Relaxed structures from a DFT study of interstitial H in amorphous InGaZnO4

They can include metastable forms and reference structures, such as a clean host or a free molecule. Learned potentials proposed many of the starting structures, and made any amorphous part.

A periodic cell (Ga24HIn24O96Zn24, charge +1), relaxed in HSE06:
169
Lattice="12.9318 0 0 0 12.9318 0 0 0 12.9318" pbc="T T T"
O 11.194 1.599 0.048
O 10.543 7.897 0.104
Zn 2.697 9.681 0.23
O 4.404 8.739 0.261
Zn 11.048 6.087 0.403
O 0.055 6.215 0.363
In 6.227 7.317 0.437
O 1.863 11.59 0.48
O 7.88 6.029 0.599
O 5.602 1.293 0.695
O 2.338 1.289 0.806
Ga 3.328 5.346 0.767
Ga 1.497 2.89 0.95
O 1.054 9.069 1.004
Ga 0.27 10.743 0.993
In 5.503 10.268 1.176
In 10.896 3.257 1.296
O 8.74 3.464 1.407
O 4.949 5.83 1.381
In 7.591 1.754 1.564
Ga 0.54 7.457 1.625
Zn 10.375 8.671 1.844
Ga 8.6 11.634 1.767
O 2.342 4.202 1.946
O 6.717 11.881 1.864
O 12.849 2.84 1.968
O 6.629 8.712 1.992
Zn 2.592 12.702 1.978
O 10.738 5.209 2.218
O 9.105 0.402 2.319
In 8.643 5.448 2.411
O 9.337 10.145 2.424
O 4.015 11.242 2.42
O 1.845 6.566 2.538
O 12.157 8.045 2.845
O 12.922 11.051 2.784
In 5.316 0.038 3.126
Zn 5.33 5.285 3.132
O 9.342 7.382 3.123
H 0.034 11.944 3.216
O 6.467 1.75 3.273
Ga 1.384 4.851 3.423
O 3.307 0.732 3.478
In 7.953 8.931 3.558
Ga 12.906 2.147 3.694
O 7.186 4.959 3.773
Ga 2.851 7.256 3.927
O 2.322 8.976 3.886
Zn 0.331 9.444 3.88
O 0.471 0.426 4.04
O 11.08 2.345 4.014
Zn 3.26 2.575 4.013
In 11.098 6.483 3.971
Ga 3.579 10.346 4.006
Zn 9.812 0.677 4.085
O 4.619 6.863 4.109
O 1.415 3.15 4.271
O 4.606 3.853 4.314
O 12.747 5.284 4.413
O 5.186 9.648 4.457
In 6.578 3.071 4.827
O 2.304 5.731 4.95
O 9.524 5.08 5.017
Ga 1.947 0.16 5.091
O 8.12 10.283 5.069
O 2.619 11.398 5.133
O 5.461 12.45 5.108
O 8.656 2.148 5.232
O 7.216 7.545 5.231
Ga 10.104 3.296 5.259
Ga 5.394 8.094 5.405
O 10.386 12.375 5.418
Ga 7.721 5.75 5.544
Zn 4.24 5.438 5.724
Zn 6.384 10.897 5.707
O 0.116 9.555 5.765
O 2.994 1.421 5.988
Ga 0.796 5.343 6.022
O 11.211 7.123 5.978
O 6.318 4.746 6.227
Ga 9.328 11.107 6.329
Zn 1.542 10.623 6.575
Zn 11.881 12.541 6.62
In 4.81 0.589 6.693
O 6.322 2.069 6.715
O 4.329 7.285 6.663
Ga 12.542 8.138 6.746
Zn 8.125 1.159 6.819
O 0.893 12.554 6.846
O 10.738 3.595 6.94
O 7.789 12.122 6.914
O 0.692 3.807 7.006
O 5.985 9.386 6.99
In 10.392 5.646 7.166
In 7.868 8.426 7.18
O 9.601 9.435 7.159
O 3.561 4.537 7.33
O 8.454 6.279 7.293
O 0.676 6.653 7.273
In 2.442 2.786 7.432
In 5.491 3.728 7.917
O 10.558 11.605 7.947
O 2.499 9.914 8.03
In 4.225 8.782 8.092
O 11.863 0.965 8.275
O 4.24 2.014 8.38
In 12.233 3.062 8.351
O 5.071 12.366 8.384
O 12.334 8.589 8.503
Zn 10.731 9.752 8.745
O 8.644 0.94 8.787
Zn 2.89 5.758 8.782
In 7.092 12.241 8.857
In 0.917 0.05 8.985
Ga 10.331 0.169 8.994
O 11.288 5.319 9.027
O 1.392 2.195 9.144
Zn 12.789 6.588 9.176
O 7.471 8.008 9.164
O 6.503 4.762 9.321
Zn 7.859 6.113 9.282
O 2.964 7.541 9.368
In 1.238 9.3 9.582
O 0.203 11.137 9.631
Ga 4.448 0.735 9.726
O 3.884 4.473 9.935
O 5.037 9.351 10.003
O 2.953 12.473 10.111
O 1.18 5.287 10.191
O 11.532 2.98 10.267
O 7.556 10.885 10.264
O 6.272 0.705 10.381
Zn 7.84 1.935 10.418
Ga 6.832 9.169 10.403
O 8.802 3.501 10.549
Ga 10.379 4.505 10.522
O 10.214 9.316 10.6
Zn 4.011 10.877 10.714
O 10.373 12.53 10.748
In 2.31 3.448 10.77
Ga 5.419 4.918 10.813
O 9.116 6.026 10.78
O 0.2 7.807 10.877
O 0.333 0.518 11.154
O 3.753 1.706 11.237
In 3.857 7.872 11.245
O 2.561 9.624 11.214
Zn 12.154 11.767 11.155
Zn 9.25 10.805 11.28
O 5.485 6.602 11.474
Ga 12.326 2.07 11.623
Zn 9.104 7.776 11.613
Ga 1.004 6.35 11.712
Zn 11.734 8.86 11.781
In 2.257 0.229 11.981
O 6.176 3.683 11.973
O 7.407 8.642 12.053
O 0.796 3.143 12.191
In 8.233 4.394 12.323
O 5.049 11.43 12.327
In 6.622 12.72 12.333
Zn 9.765 0.479 12.445
O 8.052 1.383 12.415
O 10.574 4.476 12.434
O 2.647 6.565 12.482
Ga 4.804 2.55 12.578
O 3.449 3.804 12.659
O 11.918 10.647 12.681
O 8.626 11.756 12.842

A periodic cell (Ga24HIn24O96Zn24, charge +1), relaxed in r2SCAN:
169
Lattice="12.9318 0 0 0 12.9318 0 0 0 12.9318" pbc="T T T"
O 11.127 1.653 0.19
In 7.729 3.529 0.183
O 4.463 8.727 0.205
Zn 2.749 9.695 0.157
O 0.164 6.231 0.283
Zn 11.146 6.065 0.353
In 6.377 7.159 0.364
O 1.883 11.644 0.433
O 7.896 1.427 0.53
O 2.33 1.465 0.633
O 7.784 5.584 0.695
O 4.915 0.941 0.834
Ga 1.518 3.103 0.801
Ga 3.256 5.504 0.832
O 1.105 9.131 0.934
Ga 0.259 10.801 1.003
In 5.663 10.2 1.094
O 4.955 5.831 1.322
In 11.034 3.319 1.546
Ga 0.628 7.495 1.532
Ga 8.755 11.583 1.625
Zn 3.077 12.833 1.554
Zn 10.457 8.6 1.72
O 6.724 8.598 1.922
O 6.882 11.83 1.905
O 0.124 3.078 2.045
O 8.948 3.374 2.014
O 2.557 4.116 2.094
O 10.854 5.367 2.21
O 2.014 6.531 2.331
O 9.419 10.058 2.285
O 4.143 11.282 2.309
In 8.74 5.478 2.541
O 9.739 12.886 2.521
O 12.647 11.072 2.71
In 8.485 1.524 2.835
O 12.248 8.046 2.751
In 5.43 0.066 3.023
Zn 5.388 5.395 3.084
O 9.401 7.435 3.101
O 6.492 1.808 3.245
O 3.319 0.882 3.291
Ga 1.45 4.852 3.44
Zn 3.321 2.794 3.506
In 8.013 8.964 3.515
Zn 11.317 12.18 3.556
O 2.341 9.013 3.704
Zn 0.347 9.561 3.745
Ga 0.014 2.345 3.797
O 11.128 2.659 3.835
O 7.152 5.031 3.843
Ga 2.917 7.311 3.793
In 11.191 6.569 3.946
Ga 3.593 10.391 3.866
O 4.679 6.958 4.045
O 0.282 0.583 4.199
O 4.587 3.961 4.26
O 1.564 3.171 4.402
O 12.832 5.342 4.38
O 5.186 9.719 4.415
Ga 2.059 0.262 4.517
In 6.453 3.154 4.848
O 2.348 5.854 4.878
O 2.465 11.444 4.865
O 8.541 2.244 5.037
O 9.52 5.15 4.962
O 8.118 10.389 4.967
O 5.344 12.477 5.046
Ga 10.061 3.322 5.165
O 7.251 7.601 5.244
O 10.644 12.066 5.343
Ga 5.426 8.167 5.373
Ga 7.673 5.778 5.575
O 0.171 9.599 5.64
Zn 4.241 5.517 5.715
Zn 6.393 10.975 5.656
Ga 0.846 5.494 6.016
O 11.267 7.177 5.951
O 2.666 1.039 6.132
O 6.219 4.812 6.327
Ga 9.316 11.121 6.274
Zn 1.633 10.586 6.427
Zn 8.04 1.206 6.648
O 4.384 7.321 6.633
H 1.456 0.094 6.722
In 4.69 0.558 6.694
O 6.209 2.075 6.683
Ga 12.578 8.241 6.696
Zn 11.801 12.576 6.732
O 7.794 12.197 6.849
O 10.547 3.525 6.905
O 0.577 3.917 6.906
O 6.015 9.462 6.958
In 10.396 5.651 7.091
O 0.817 12.378 7.117
In 2.278 2.788 7.202
O 0.827 6.842 7.228
In 7.863 8.419 7.231
O 9.581 9.477 7.157
O 3.432 4.546 7.253
O 8.428 6.229 7.3
In 5.318 3.721 7.972
O 2.529 9.965 7.955
O 10.411 11.755 8.022
In 4.268 8.823 8.082
O 11.789 1.089 8.229
O 4.071 1.977 8.311
In 12.118 3.273 8.366
O 12.354 8.772 8.432
O 5.108 12.415 8.433
O 8.52 1.173 8.671
Zn 2.878 5.794 8.721
Zn 10.713 9.878 8.732
O 11.518 5.337 8.772
In 7.133 12.33 8.879
Ga 10.216 0.399 9.003
O 1.264 2.305 9.042
In 0.723 0.198 9.129
Zn 12.803 6.707 9.08
O 7.359 7.817 9.148
Zn 7.803 5.93 9.247
O 3.074 7.55 9.333
O 6.705 4.217 9.506
In 1.246 9.462 9.559
Ga 4.409 0.766 9.744
O 4.009 4.436 9.826
O 0.116 11.242 9.784
Zn 7.517 2.348 10.01
O 5.115 9.373 10.001
O 7.733 10.746 9.978
O 1.281 5.358 10.081
O 2.955 12.454 10.132
O 11.216 2.967 10.244
Ga 6.912 9.127 10.355
O 6.269 0.819 10.482
O 9.243 5.896 10.545
In 2.243 3.501 10.629
O 10.214 9.367 10.569
O 0.229 7.861 10.775
Zn 4.115 10.918 10.758
O 10.215 12.786 10.769
Ga 10.041 4.288 10.938
Ga 5.443 4.697 10.942
O 2.639 9.655 11.149
O 0.131 0.67 11.187
O 3.56 1.785 11.151
In 3.984 7.859 11.194
Zn 9.239 10.897 11.227
Zn 11.934 11.912 11.235
O 8.691 3.043 11.322
O 5.581 6.441 11.413
Zn 9.222 7.671 11.414
Ga 1.067 6.42 11.608
Ga 12.117 2.265 11.704
Zn 11.771 8.919 11.712
In 2.058 0.244 11.89
O 7.523 8.501 11.976
O 0.673 3.274 12.086
O 5.805 3.402 12.226
O 5.32 11.361 12.258
Zn 9.528 0.828 12.446
O 2.697 6.656 12.411
In 6.545 0.047 12.626
O 10.824 4.356 12.589
O 3.151 3.918 12.662
O 11.912 10.659 12.656
O 8.605 11.898 12.733
Ga 4.291 2.39 12.788
O 10.586 7.834 12.899

A periodic cell (Ga24HIn24O96Zn24, charge +1), relaxed in HSE06:
169
Lattice="12.9318 0 0 0 12.9318 0 0 0 12.9318" pbc="T T T"
Zn 2.744 9.679 0.147
O 11.116 1.665 0.171
In 7.718 3.521 0.181
O 4.473 8.731 0.196
O 0.171 6.276 0.274
Zn 11.168 6.063 0.368
In 6.375 7.154 0.363
O 1.886 11.66 0.425
O 7.881 1.426 0.525
O 2.341 1.468 0.607
O 7.763 5.565 0.709
O 4.912 0.942 0.821
Ga 1.511 3.09 0.799
Ga 3.264 5.494 0.818
O 1.123 9.148 0.979
Ga 0.276 10.814 1.007
In 5.652 10.193 1.115
O 4.947 5.847 1.329
In 11.027 3.315 1.542
Ga 0.633 7.509 1.546
Zn 3.089 12.844 1.545
Ga 8.728 11.578 1.63
Zn 10.446 8.596 1.718
O 6.725 8.599 1.918
O 6.867 11.825 1.92
O 0.103 3.02 2.014
O 8.947 3.365 2.002
O 2.521 4.138 2.074
O 10.845 5.359 2.218
O 9.404 10.055 2.281
O 4.145 11.283 2.328
O 2 6.546 2.361
In 8.74 5.468 2.533
O 9.705 12.888 2.518
O 12.633 11.076 2.703
In 8.472 1.53 2.826
O 12.237 8.045 2.75
In 5.427 0.055 3.042
Zn 5.389 5.411 3.09
O 9.392 7.423 3.096
O 3.325 0.89 3.292
O 6.494 1.785 3.261
Ga 1.452 4.881 3.446
Zn 3.305 2.811 3.497
In 8.014 8.95 3.508
Zn 11.267 12.144 3.539
O 2.341 9.02 3.733
Zn 0.34 9.569 3.747
Ga 0.015 2.341 3.777
O 11.133 2.67 3.831
O 7.16 5.028 3.835
Ga 2.911 7.32 3.813
In 11.187 6.572 3.941
Ga 3.587 10.398 3.883
O 4.669 6.96 4.058
O 0.307 0.6 4.214
O 4.595 3.96 4.242
O 1.549 3.194 4.37
O 12.833 5.364 4.385
O 5.168 9.713 4.434
Ga 2.074 0.277 4.53
In 6.45 3.158 4.833
O 2.348 5.856 4.891
O 2.477 11.462 4.885
O 8.543 2.25 5.029
O 9.518 5.153 4.957
O 8.108 10.372 4.953
O 5.344 12.476 5.056
Ga 10.06 3.327 5.152
O 7.246 7.595 5.246
O 10.634 12.04 5.338
Ga 5.425 8.164 5.382
Ga 7.676 5.774 5.567
O 0.171 9.605 5.643
Zn 4.242 5.515 5.718
Zn 6.386 10.96 5.656
O 11.255 7.194 5.936
Ga 0.846 5.485 6.02
O 2.677 1.061 6.141
O 6.232 4.798 6.315
Ga 9.302 11.104 6.259
Zn 1.629 10.596 6.437
Zn 8.024 1.197 6.633
O 4.393 7.319 6.641
H 1.449 0.109 6.731
In 4.691 0.566 6.69
O 6.202 2.077 6.657
Ga 12.573 8.246 6.69
Zn 11.792 12.565 6.723
O 7.803 12.188 6.847
O 10.564 3.547 6.882
O 0.605 3.911 6.919
O 6.013 9.445 6.967
In 10.398 5.664 7.067
O 0.812 12.402 7.129
In 2.297 2.785 7.241
O 0.809 6.846 7.208
In 7.85 8.403 7.229
O 9.546 9.479 7.162
O 3.458 4.527 7.259
O 8.435 6.224 7.29
In 5.333 3.709 7.956
O 2.524 9.935 7.955
O 10.427 11.75 8.02
In 4.265 8.81 8.088
O 11.757 1.109 8.229
O 4.092 1.976 8.316
In 12.105 3.298 8.351
O 12.364 8.797 8.421
O 5.129 12.436 8.412
O 8.507 1.151 8.675
O 11.535 5.357 8.725
Zn 2.911 5.774 8.743
Zn 10.698 9.86 8.723
In 7.13 12.318 8.869
Ga 10.2 0.38 8.999
In 0.651 0.244 9.121
O 1.262 2.304 9.05
Zn 12.824 6.715 9.067
O 7.374 7.811 9.144
Zn 7.818 5.921 9.24
O 3.12 7.526 9.338
O 6.693 4.207 9.494
In 1.247 9.495 9.563
Ga 4.422 0.762 9.749
O 4.002 4.419 9.836
O 0.158 11.283 9.799
Zn 7.512 2.333 10.021
O 5.124 9.355 10
O 7.717 10.745 9.975
O 1.292 5.366 10.095
O 11.234 3.004 10.243
O 3.036 12.432 10.188
Ga 6.917 9.113 10.349
O 6.266 0.804 10.494
O 9.259 5.886 10.534
In 2.239 3.508 10.644
O 10.21 9.374 10.571
O 0.24 7.879 10.76
Zn 4.147 10.891 10.796
O 10.22 12.775 10.765
Ga 5.438 4.686 10.937
Ga 10.037 4.285 10.957
O 3.547 1.799 11.134
O 2.646 9.631 11.144
O 0.14 0.69 11.192
In 3.997 7.85 11.197
Zn 9.222 10.906 11.219
Zn 11.947 11.924 11.244
O 8.68 3.055 11.325
O 5.572 6.423 11.426
Zn 9.227 7.664 11.411
Ga 1.079 6.448 11.603
Ga 12.119 2.285 11.703
Zn 11.763 8.919 11.712
In 2.065 0.242 11.872
O 7.519 8.473 11.964
O 0.676 3.285 12.088
O 5.803 3.399 12.223
O 5.356 11.341 12.29
O 2.7 6.661 12.419
Zn 9.527 0.81 12.462
In 6.537 0.044 12.639
O 10.829 4.358 12.599
O 3.159 3.914 12.662
O 11.946 10.659 12.65
O 8.6 11.9 12.742
Ga 4.284 2.382 12.768
O 10.584 7.826 12.897

A periodic cell (Ga24HIn24O96Zn24, charge +1), relaxed in r2SCAN:
169
Lattice="12.9318 0 0 0 12.9318 0 0 0 12.9318" pbc="T T T"
O 11.11 1.668 0.108
In 7.749 3.466 0.195
O 4.604 8.593 0.25
Zn 2.759 9.132 0.282
O 0.008 6.414 0.368
In 6.295 7.065 0.375
Zn 10.969 6.164 0.454
O 1.646 11.892 0.5
O 7.929 1.373 0.597
O 2.537 1.597 0.625
Ga 3.248 5.476 0.706
O 7.725 5.525 0.723
Zn 8.853 8.743 0.69
O 5.014 0.916 0.817
Ga 1.357 2.964 0.908
Ga 0.208 10.853 1.037
O 1.116 9.218 1.132
In 5.646 10.167 1.213
O 4.882 5.817 1.372
In 10.996 3.3 1.523
Ga 8.727 11.609 1.586
Ga 0.564 7.573 1.659
O 2.213 4.342 1.781
O 7.001 8.585 1.8
Zn 2.697 12.807 1.773
O 6.873 11.813 1.921
O 12.906 2.606 2.017
O 8.925 3.345 2.052
O 9.389 9.989 2.054
O 10.834 5.337 2.255
O 4.115 11.292 2.335
O 1.964 6.733 2.49
In 8.698 5.444 2.568
H 11.588 8.743 2.616
O 9.7 12.843 2.562
O 12.653 11.096 2.794
In 5.306 0.116 2.881
In 8.444 1.491 2.869
O 12.233 8.099 2.955
Zn 5.339 5.367 3.116
O 9.327 7.342 3.198
O 3.087 0.779 3.379
O 6.462 1.721 3.369
Ga 1.489 5.026 3.383
In 8.155 8.975 3.589
Zn 11.139 11.989 3.566
O 2.606 9.163 3.837
Ga 12.89 2.399 3.876
O 11.098 2.762 3.908
O 7.118 5.017 3.886
Ga 2.97 7.417 3.913
Zn 3.279 2.606 3.977
In 11.095 6.544 4.027
Zn 0.824 10.022 3.973
O 4.732 6.96 4.093
Ga 3.838 10.619 4.083
O 1.507 3.329 4.215
O 4.556 3.935 4.24
O 5.415 9.692 4.346
O 12.854 5.455 4.35
O 0.208 0.742 4.618
Ga 1.963 0.273 4.945
In 6.433 3.169 4.875
O 2.394 5.883 4.903
O 8.289 10.5 4.913
O 2.35 11.421 4.917
O 5.117 12.264 4.956
O 8.526 2.259 5.055
O 9.482 5.17 5.063
Ga 10.022 3.35 5.241
O 7.309 7.625 5.319
Ga 5.503 8.183 5.399
O 10.73 12.087 5.411
Ga 7.656 5.791 5.612
Zn 6.531 11.002 5.597
Zn 4.25 5.547 5.745
O 3.053 1.503 5.846
O 0.305 9.611 5.766
Ga 0.866 5.423 5.991
O 11.336 7.133 6.034
Zn 12.124 0.034 6.336
O 6.172 4.833 6.361
Ga 9.413 11.152 6.369
In 4.776 0.539 6.648
O 4.387 7.402 6.647
Zn 8.071 1.249 6.681
O 6.22 2.078 6.692
Ga 12.707 8.177 6.707
Zn 1.571 10.775 6.692
O 0.556 3.795 6.793
O 7.765 12.225 6.79
O 10.468 3.538 6.995
O 6.089 9.485 7.004
O 1.058 12.672 6.983
O 9.636 9.412 7.114
O 3.38 4.554 7.229
In 10.358 5.678 7.196
In 2.289 2.75 7.314
O 0.937 6.737 7.26
O 8.368 6.218 7.372
In 7.903 8.41 7.352
In 5.256 3.716 8.002
O 11.776 1.077 8.114
In 4.281 8.909 8.086
O 2.576 10.069 8.109
O 10.226 11.682 8.093
O 4.073 1.923 8.341
In 12.121 3.274 8.341
O 5.138 12.393 8.375
O 12.444 8.702 8.45
Zn 2.787 5.869 8.607
O 8.525 1.171 8.669
Zn 10.817 9.859 8.666
O 11.609 5.336 8.763
In 7.16 12.318 8.839
Ga 10.234 0.372 8.927
In 0.69 0.189 8.988
O 1.221 2.354 9.091
Zn 12.83 6.731 9.129
Zn 7.682 5.802 9.254
O 3.026 7.598 9.305
O 7.611 7.823 9.357
O 6.627 4.139 9.555
O 3.956 4.484 9.733
In 1.289 9.447 9.666
O 0.145 11.234 9.721
Ga 4.442 0.697 9.75
Zn 7.472 2.335 10.038
O 5.151 9.29 10.047
O 7.719 10.765 10.003
O 11.277 2.959 10.244
O 1.254 5.433 10.21
O 3.119 12.348 10.275
O 9.248 5.728 10.387
O 6.285 0.744 10.481
Ga 6.941 9.172 10.46
O 10.217 9.378 10.485
In 2.237 3.551 10.643
O 10.298 12.802 10.721
O 0.174 7.936 10.867
Ga 10.057 4.199 10.966
Zn 9.245 7.594 10.964
Zn 4.151 10.823 10.96
O 0.208 0.655 11.11
O 3.564 1.8 11.115
Ga 5.237 4.571 11.062
In 4.005 7.767 11.126
Zn 9.324 10.995 11.097
Zn 12.018 11.905 11.219
O 2.675 9.561 11.313
O 8.744 2.896 11.354
O 5.536 6.344 11.424
Ga 12.179 2.201 11.661
Ga 0.964 6.491 11.712
Zn 11.639 8.909 11.79
In 2.125 0.291 11.885
O 7.599 8.44 12.042
O 0.712 3.245 12.138
O 5.892 3.241 12.185
Zn 9.506 0.888 12.342
O 5.484 11.206 12.304
O 3.493 4.085 12.402
O 2.604 6.822 12.52
O 10.76 4.43 12.633
In 6.584 12.926 12.617
O 10.287 7.793 12.729
O 11.908 10.659 12.652
O 8.633 11.896 12.676
Ga 4.291 2.34 12.8

A periodic cell (Ga24HIn24O96Zn24, charge +1), relaxed in HSE06:
169
Lattice="12.9318 0 0 0 12.9318 0 0 0 12.9318" pbc="T T T"
O 11.098 1.687 0.094
In 7.732 3.462 0.198
O 4.62 8.592 0.245
O 0.018 6.458 0.347
Zn 2.763 9.111 0.26
In 6.286 7.059 0.382
Zn 10.993 6.17 0.456
O 1.668 11.912 0.497
O 7.899 1.377 0.598
O 2.519 1.614 0.6
Ga 3.251 5.47 0.699
O 7.702 5.51 0.742
Zn 8.85 8.736 0.686
O 4.969 0.89 0.831
Ga 1.347 2.977 0.901
Ga 0.242 10.864 1.041
O 1.142 9.228 1.149
In 5.653 10.161 1.217
O 4.871 5.826 1.383
In 10.991 3.31 1.512
Ga 8.71 11.614 1.587
Ga 0.576 7.587 1.657
Zn 2.803 12.836 1.715
O 2.182 4.366 1.768
O 6.993 8.584 1.807
O 6.867 11.81 1.932
O 12.891 2.612 2
O 8.929 3.34 2.037
O 9.368 9.994 2.047
O 10.822 5.338 2.256
O 4.138 11.282 2.352
O 1.943 6.738 2.515
In 8.696 5.438 2.566
H 11.585 8.738 2.586
O 9.679 12.852 2.556
O 12.647 11.094 2.785
In 5.332 0.097 2.924
In 8.444 1.504 2.864
O 12.218 8.092 2.929
Zn 5.337 5.372 3.127
O 9.317 7.333 3.199
O 3.116 0.784 3.372
O 6.474 1.717 3.368
Ga 1.473 5.03 3.387
Zn 11.125 11.987 3.548
In 8.164 8.968 3.584
Ga 12.884 2.383 3.854
O 11.099 2.756 3.905
O 7.124 5.01 3.882
Ga 2.958 7.409 3.932
O 2.583 9.15 3.86
Zn 3.269 2.615 3.993
In 11.092 6.549 4.018
Zn 0.804 10.027 3.987
O 4.719 6.96 4.101
Ga 3.812 10.593 4.077
O 1.49 3.327 4.189
O 4.567 3.927 4.245
O 12.846 5.465 4.36
O 5.383 9.694 4.386
O 0.227 0.739 4.607
Ga 1.983 0.276 4.9
In 6.439 3.169 4.869
O 2.389 5.869 4.909
O 8.276 10.475 4.913
O 2.367 11.429 4.931
O 5.147 12.29 4.976
O 8.529 2.262 5.054
O 9.482 5.168 5.051
Ga 10.024 3.353 5.231
O 7.302 7.615 5.322
Ga 5.5 8.174 5.408
O 10.716 12.079 5.395
Ga 7.661 5.785 5.608
Zn 6.522 10.984 5.614
Zn 4.251 5.541 5.754
O 0.286 9.639 5.774
O 3.035 1.493 5.86
Ga 0.861 5.434 5.995
O 11.309 7.163 6.012
Zn 12.119 0.01 6.324
O 6.191 4.817 6.359
Ga 9.409 11.145 6.362
In 4.77 0.551 6.648
O 4.39 7.392 6.649
Zn 8.056 1.231 6.67
O 6.216 2.077 6.676
Ga 12.681 8.202 6.698
Zn 1.572 10.785 6.707
O 0.587 3.814 6.817
O 7.776 12.208 6.801
O 10.493 3.565 6.971
O 6.086 9.458 7.022
O 1.022 12.66 7.01
O 9.604 9.419 7.127
O 3.412 4.532 7.242
In 10.369 5.692 7.169
O 0.904 6.77 7.229
In 2.299 2.749 7.327
In 7.896 8.394 7.348
O 8.384 6.215 7.362
In 5.273 3.697 7.995
O 11.746 1.105 8.114
In 4.279 8.881 8.094
O 2.573 10.024 8.107
O 10.26 11.685 8.072
O 4.083 1.92 8.341
In 12.116 3.299 8.332
O 12.442 8.73 8.442
O 5.149 12.415 8.365
O 8.512 1.152 8.672
O 11.619 5.358 8.726
Zn 2.842 5.825 8.656
Zn 10.796 9.85 8.667
In 7.151 12.313 8.838
Ga 10.222 0.362 8.92
In 0.626 0.222 8.979
O 1.219 2.356 9.086
Zn 12.856 6.741 9.1
Zn 7.703 5.789 9.244
O 3.085 7.558 9.309
O 7.619 7.818 9.349
O 6.621 4.129 9.549
O 3.957 4.444 9.748
In 1.284 9.478 9.671
Ga 4.449 0.697 9.757
O 0.187 11.271 9.754
Zn 7.472 2.326 10.048
O 5.165 9.273 10.047
O 7.706 10.768 9.999
O 11.282 2.992 10.241
O 1.273 5.435 10.214
O 3.18 12.338 10.325
O 9.255 5.724 10.388
O 6.28 0.739 10.495
Ga 6.953 9.161 10.451
O 10.21 9.389 10.495
In 2.228 3.544 10.653
O 10.298 12.797 10.714
O 0.19 7.95 10.844
Ga 10.051 4.201 10.982
Zn 9.244 7.59 10.971
Zn 4.18 10.8 10.979
O 0.207 0.68 11.108
O 3.545 1.803 11.11
Ga 5.233 4.556 11.069
In 4.026 7.761 11.128
Zn 9.306 11.01 11.091
Zn 12.024 11.92 11.233
O 2.689 9.538 11.296
O 8.733 2.911 11.367
O 5.528 6.323 11.444
Ga 12.172 2.221 11.655
Ga 0.98 6.515 11.696
Zn 11.639 8.917 11.787
In 2.114 0.288 11.865
O 7.593 8.428 12.04
O 0.704 3.259 12.134
O 5.877 3.233 12.201
O 5.506 11.198 12.33
Zn 9.499 0.881 12.358
O 3.488 4.079 12.407
O 2.614 6.824 12.52
O 10.77 4.437 12.637
In 6.563 12.93 12.637
O 10.289 7.793 12.727
O 11.948 10.66 12.653
O 8.625 11.912 12.683
Ga 4.272 2.328 12.795
